Relaxed structures from a DFT study of an adatom of Si on free-standing monolayer h-BN

They can include metastable forms and reference structures, such as a clean host or a free molecule. Learned potentials proposed many of the starting structures, and made any amorphous part.

A slab (B81N81Si, charge +1, net moment 1 μB), relaxed in rev-vdW-DF2:
163
Lattice="22.5838 0 0 -11.2919 19.5581 0 0 0 16" pbc="T T F"
N -0.001 1.462 6.883
B 1.263 2.191 6.946
N -1.257 3.624 6.913
N 1.257 3.624 6.907
B -2.516 4.354 6.936
B 0 4.354 6.885
B 2.515 4.354 6.926
N -2.511 5.795 6.902
N 0 5.795 6.87
N 2.511 5.795 6.895
N 5.019 5.794 6.919
N 7.528 5.794 6.925
N 10.037 5.793 6.923
N 12.546 5.794 6.927
N 15.055 5.794 6.935
N 17.564 5.794 6.931
B -3.768 6.523 6.905
B -1.257 6.523 6.876
B 1.256 6.523 6.874
B 3.767 6.523 6.898
B 6.276 6.52 6.909
B 8.784 6.518 6.909
B 11.292 6.517 6.908
B 13.8 6.518 6.914
B 16.308 6.52 6.918
N -3.765 7.968 6.886
N -1.255 7.968 6.87
N 1.255 7.968 6.869
N 3.765 7.968 6.883
N 6.274 7.967 6.889
N 8.783 7.966 6.885
N 11.292 7.966 6.882
N 13.801 7.966 6.887
N 16.31 7.967 6.892
B -5.02 8.693 6.887
B -2.511 8.695 6.879
B 0 8.695 6.871
B 2.51 8.695 6.879
B 5.02 8.693 6.887
B 7.529 8.69 6.885
B 10.037 8.688 6.877
B 12.546 8.688 6.877
B 15.055 8.69 6.885
N -5.02 10.142 6.889
N -2.51 10.142 6.887
N 0 10.143 6.885
N 2.51 10.142 6.891
N 5.019 10.141 6.895
N 7.528 10.139 6.887
N 10.037 10.138 6.872
N 12.546 10.138 6.87
N 15.056 10.139 6.881
B -6.274 10.863 6.894
B -3.765 10.866 6.899
B -1.255 10.868 6.898
B 1.255 10.868 6.901
B 3.765 10.866 6.907
B 6.274 10.863 6.903
B 8.782 10.859 6.886
B 11.292 10.857 6.872
B 13.801 10.859 6.88
N -6.275 12.314 6.92
N -3.766 12.316 6.927
N -1.255 12.317 6.927
N 1.255 12.317 6.932
N 3.766 12.316 6.939
N 6.274 12.314 6.933
N 8.782 12.311 6.907
N 11.292 12.31 6.882
N 13.801 12.311 6.898
B -5.019 13.038 6.946
B -2.51 13.04 6.946
B 0 13.041 6.948
B 7.527 13.032 6.942
B 10.036 13.025 6.905
B 12.547 13.025 6.9
B 15.056 13.032 6.929
N 10.036 14.482 6.936
N 12.547 14.482 6.93
B 11.292 15.186 6.935
B 10.038 0.002 7.047
B -0.001 0.053 7.035
N 10.037 1.45 7.029
N 12.547 1.45 7.037
B -1.264 2.191 6.953
B 3.773 2.182 7.049
B 6.279 2.178 7.044
B 8.785 2.175 7.02
B 11.292 2.175 7.015
B 13.799 2.175 7.034
N 3.764 3.622 6.975
N 6.273 3.622 6.992
N 8.783 3.622 6.982
N 11.292 3.622 6.98
N 13.801 3.622 6.994
N 16.31 3.622 7.01
N 18.819 3.622 6.991
B 7.531 4.348 6.965
B 10.038 4.346 6.96
B 12.545 4.347 6.965
B 15.053 4.348 6.979
B 5.024 4.35 6.962
B 17.56 4.35 6.977
B 2.51 13.04 6.956
B 5.019 13.038 6.96
N -7.531 14.487 6.979
N -5.022 14.49 6.994
N -2.512 14.49 6.987
N 0 14.49 6.986
N 2.511 14.49 6.999
N 5.022 14.49 7.012
N 7.53 14.487 6.995
B -6.273 15.209 7.021
B -3.764 15.213 7.013
B -1.255 15.213 7.003
B 1.255 15.213 7.009
B 3.764 15.212 7.03
B 6.273 15.209 7.04
B 8.781 15.197 7.001
B 13.802 15.197 6.989
N 11.291 16.648 6.976
N -1.256 16.663 7.033
N 1.256 16.663 7.04
B 0 17.387 7.042
B 5.027 0.006 7.126
B 7.531 0.003 7.073
B 12.546 0.002 7.055
B 15.053 0.003 7.092
B 17.557 0.006 7.147
N 2.504 1.449 7.079
N 20.08 1.449 7.092
N 5.017 1.451 7.088
N 7.527 1.45 7.051
N 15.057 1.45 7.07
N 17.567 1.451 7.109
B 16.305 2.178 7.064
B 18.811 2.182 7.066
N -8.788 16.659 7.077
N -6.28 16.663 7.088
N -3.768 16.663 7.054
N 3.768 16.663 7.072
N 6.28 16.663 7.108
N 8.788 16.659 7.09
B 10.036 17.346 7.103
B 12.547 17.346 7.096
B -7.524 17.382 7.127
B -5.016 17.387 7.087
B -2.509 17.387 7.051
B 2.509 17.387 7.065
B 5.016 17.386 7.108
B 7.524 17.382 7.144
N -5.022 18.836 7.103
N -2.511 18.836 7.06
N 0 18.835 7.05
N 2.511 18.836 7.075
N 5.022 18.836 7.125
B 2.533 0.019 7.193
B 20.052 0.019 7.206
N -7.535 18.837 7.181
N 7.535 18.837 7.199
N -10.063 18.831 7.279
N 10.064 18.832 7.284
Si 11.304 18.776 9.131

A slab (B81N81Si, net moment 2 μB), relaxed in rev-vdW-DF2:
163
Lattice="22.5838 0 0 -11.2919 19.5581 0 0 0 16" pbc="T T F"
B 2.514 0.001 0.032
B 5.02 0 0.012
B 7.529 0 0.019
B 10.037 0 0.025
B 12.546 0 0.02
B 15.054 0 0.013
B 17.561 0.001 0.032
N 2.51 1.449 0.03
N 5.019 1.449 0.015
N 7.528 1.449 0.023
N 10.037 1.449 0.029
N 12.546 1.449 0.023
N 15.055 1.449 0.016
N 17.564 1.449 0.03
B 1.258 2.176 0.034
B 3.765 2.174 0.02
B 6.274 2.174 0.021
B 8.783 2.173 0.03
B 11.292 2.173 0.03
B 13.8 2.174 0.022
B 16.309 2.174 0.02
B 18.817 2.176 0.034
N -1.255 3.622 0.023
N 1.256 3.623 0.014
N 3.765 3.622 0.017
N 6.274 3.622 0.026
N 8.783 3.622 0.035
N 11.292 3.622 0.035
N 13.801 3.622 0.026
N 16.31 3.622 0.017
N 18.819 3.623 0.015
B -2.51 4.347 0.017
B 0.001 4.347 0.017
B 2.511 4.347 0.014
B 5.019 4.347 0.022
B 7.528 4.346 0.033
B 10.037 4.346 0.038
B 12.546 4.346 0.033
B 15.055 4.347 0.023
B 17.564 4.347 0.015
N -2.509 5.795 0.014
N 0 5.795 0.014
N 2.51 5.796 0.016
N 5.019 5.795 0.025
N 7.528 5.795 0.036
N 10.037 5.795 0.041
N 12.546 5.795 0.036
N 15.056 5.795 0.025
N 17.565 5.796 0.016
B -3.764 6.52 0.017
B -1.255 6.52 0.017
B 1.255 6.52 0.017
B 3.764 6.52 0.022
B 6.274 6.519 0.031
B 8.783 6.519 0.039
B 11.292 6.519 0.039
B 13.801 6.519 0.031
B 16.31 6.52 0.022
N -3.764 7.968 0.023
N -1.255 7.968 0.023
N 1.255 7.968 0.023
N 3.764 7.968 0.025
N 6.273 7.968 0.031
N 8.783 7.968 0.036
N 11.292 7.968 0.036
N 13.801 7.968 0.031
N 16.31 7.968 0.025
B -5.019 8.693 0.026
B -2.509 8.693 0.026
B 0 8.693 0.026
B 2.509 8.693 0.026
B 5.019 8.692 0.027
B 7.528 8.692 0.031
B 10.037 8.692 0.034
B 12.546 8.692 0.031
B 15.056 8.692 0.027
N -5.019 10.141 0.028
N -2.509 10.141 0.032
N 0 10.141 0.032
N 2.509 10.141 0.028
N 5.019 10.141 0.025
N 7.528 10.141 0.025
N 10.037 10.141 0.026
N 12.547 10.141 0.025
N 15.056 10.141 0.025
B -6.273 10.865 0.025
B -3.764 10.866 0.031
B -1.255 10.866 0.035
B 1.255 10.866 0.031
B 3.764 10.865 0.025
B 6.273 10.865 0.021
B 8.783 10.865 0.022
B 11.292 10.865 0.022
B 13.801 10.865 0.021
N -6.273 12.314 0.021
N -3.764 12.314 0.031
N -1.255 12.314 0.036
N 1.255 12.314 0.032
N 3.764 12.314 0.021
N 6.273 12.314 0.014
N 8.782 12.314 0.016
N 11.292 12.314 0.016
N 13.802 12.314 0.014
B -7.528 13.038 0.015
B -5.019 13.039 0.025
B -2.509 13.039 0.034
B 0 13.039 0.034
B 2.509 13.039 0.025
B 5.018 13.038 0.015
B 7.527 13.037 0.013
B 10.037 13.037 0.019
B 12.547 13.037 0.013
N -7.528 14.487 0.01
N -5.019 14.487 0.02
N -2.509 14.487 0.031
N 0 14.487 0.031
N 2.509 14.487 0.021
N 5.018 14.487 0.011
N 7.527 14.486 0.012
N 10.037 14.486 0.028
N 12.547 14.486 0.011
B -8.782 15.211 0.013
B -6.273 15.212 0.013
B -3.764 15.212 0.024
B -1.255 15.212 0.03
B 1.254 15.212 0.024
B 3.764 15.212 0.014
B 6.273 15.211 0.014
B 8.781 15.207 0.03
B 11.293 15.207 0.03
N -8.782 16.661 0.019
N -6.273 16.661 0.01
N -3.764 16.661 0.02
N -1.255 16.661 0.026
N 1.254 16.661 0.02
N 3.764 16.661 0.011
N 6.273 16.661 0.019
B -7.527 17.385 0.013
B -5.018 17.385 0.014
B -2.509 17.385 0.023
B 0 17.385 0.023
B 2.509 17.385 0.014
B 5.017 17.385 0.014
N -7.526 18.834 0.012
N -5.018 18.834 0.013
N -2.509 18.834 0.022
N 0 18.834 0.023
N 2.509 18.834 0.013
N 5.017 18.834 0.012
N 0.002 1.453 0.066
N 20.073 1.453 0.066
B -1.255 2.177 0.056
N 8.78 16.657 0.062
N 11.295 16.657 0.062
B -10.034 17.383 0.052
B 7.525 17.383 0.052
N -10.033 18.833 0.064
N 7.523 18.833 0.064
B 0.023 0.013 0.16
B 20.051 0.013 0.16
B 10.037 17.358 0.157
N 10.037 18.834 0.268
Si 10.037 18.831 2.461

A slab (B81N81Si, charge -1, net moment 1 μB), relaxed in rev-vdW-DF2:
163
Lattice="22.5838 0 0 -11.2919 19.5581 0 0 0 16" pbc="T T F"
N 13.802 3.622 6.745
B 12.549 4.346 6.744
B 15.061 4.344 6.748
N 12.547 5.796 6.735
N 15.057 5.795 6.727
B 11.292 6.52 6.748
B 13.804 6.519 6.725
B 16.315 6.518 6.728
N -3.763 7.969 6.732
N 11.292 7.969 6.742
N 13.802 7.969 6.718
N 16.312 7.969 6.713
B -5.016 8.692 6.717
B -2.508 8.692 6.739
B 12.548 8.695 6.73
B 15.058 8.694 6.713
N -5.018 10.142 6.711
N -2.509 10.142 6.729
N 0 10.143 6.749
N 12.547 10.143 6.735
N 15.057 10.143 6.714
B -6.273 10.868 6.715
B -3.763 10.866 6.719
B -1.254 10.866 6.738
B 13.802 10.871 6.732
N -6.272 12.316 6.725
N -3.763 12.315 6.721
N -1.255 12.315 6.736
N 1.254 12.315 6.746
N 13.802 12.317 6.75
B -7.528 13.045 6.749
B -5.019 13.041 6.729
B -2.509 13.04 6.732
B 0 13.039 6.743
N -5.017 14.488 6.747
N -2.509 14.487 6.739
N -0.001 14.487 6.745
B -1.255 15.212 6.746
B 1.254 15.212 6.75
B 7.525 -0.001 6.823
B 10.036 0 6.773
B 12.547 -0.001 6.758
B 15.058 -0.001 6.781
N 7.528 1.449 6.84
N 10.037 1.449 6.778
N 12.547 1.449 6.754
N 15.056 1.448 6.777
B 8.78 2.172 6.809
B 11.292 2.172 6.762
B 13.805 2.172 6.757
B 16.318 2.17 6.804
N 8.783 3.622 6.808
N 11.292 3.622 6.758
N 16.312 3.622 6.777
N 18.822 3.623 6.834
B -2.502 4.341 6.836
B 7.525 4.345 6.835
B 10.036 4.346 6.778
B 17.573 4.342 6.786
N -2.507 5.796 6.784
N 0.001 5.799 6.828
N 7.528 5.795 6.816
N 10.037 5.796 6.769
N 17.567 5.795 6.75
B -3.759 6.517 6.754
B -1.252 6.517 6.789
B 1.254 6.518 6.824
B 3.761 6.518 6.841
B 6.271 6.518 6.823
B 8.781 6.52 6.785
N -1.254 7.97 6.759
N 1.255 7.971 6.787
N 3.764 7.969 6.805
N 6.273 7.969 6.798
N 8.783 7.969 6.77
B 0 8.692 6.764
B 2.509 8.692 6.785
B 5.017 8.692 6.793
B 7.527 8.694 6.779
B 10.037 8.695 6.755
N 2.509 10.142 6.764
N 5.018 10.142 6.775
N 7.527 10.142 6.771
N 10.037 10.143 6.755
B 1.254 10.866 6.752
B 3.763 10.866 6.766
B 6.273 10.867 6.773
B 8.783 10.87 6.768
B 11.292 10.872 6.755
N 3.762 12.314 6.758
N 6.271 12.314 6.774
N 8.782 12.315 6.783
N 11.292 12.317 6.778
B 2.509 13.039 6.751
B 5.018 13.04 6.769
B 7.527 13.042 6.79
B 10.038 13.048 6.805
B 12.546 13.048 6.784
N -7.526 14.489 6.777
N 2.507 14.487 6.751
N 5.015 14.486 6.775
N 7.524 14.485 6.813
N 12.548 14.489 6.827
B -8.784 15.222 6.827
B -6.274 15.216 6.779
B -3.765 15.213 6.752
B 3.764 15.212 6.766
B 6.273 15.213 6.806
N -6.27 16.66 6.817
N -3.762 16.66 6.772
N -1.255 16.66 6.754
N 1.253 16.66 6.753
N 3.761 16.659 6.771
N 6.268 16.658 6.826
B -5.021 17.386 6.81
B -2.51 17.385 6.77
B 0 17.385 6.755
B 2.51 17.385 6.762
B 5.019 17.385 6.802
N -5.017 18.833 6.843
N -2.509 18.834 6.785
N -0.001 18.833 6.758
N 2.507 18.833 6.763
N 5.014 18.832 6.807
B 5.013 -0.002 6.907
N 5.02 1.449 6.939
N 17.565 1.448 6.859
B 6.267 2.17 6.887
B 18.832 2.168 6.898
N -1.252 3.625 6.894
N 1.255 3.628 6.947
N 3.764 3.624 6.946
N 6.273 3.622 6.88
B 0.002 4.343 6.892
B 2.504 4.343 6.919
B 5.013 4.343 6.895
N 2.509 5.798 6.859
N 5.018 5.796 6.855
N 10.036 14.488 6.856
B 8.781 15.216 6.865
B 11.293 15.226 6.89
N -8.779 16.662 6.883
N 8.772 16.653 6.925
B -7.53 17.389 6.881
B 7.526 17.385 6.897
N -7.523 18.832 6.936
N 7.516 18.829 6.926
B 6.276 19.555 6.864
N 20.073 1.454 7.004
B -1.235 2.168 7.026
B 3.752 2.167 6.998
N 11.295 16.657 6.994
B -10.033 17.405 7.016
B 20.06 0 7.085
N 2.513 1.451 7.093
B 1.239 2.168 7.073
B 10.03 17.373 7.082
B -8.795 19.547 7.066
N 0.001 1.472 7.177
N -10.017 18.824 7.169
N 10.018 18.823 7.166
B 0.009 0.004 7.566
Si 10.248 18.948 9.289
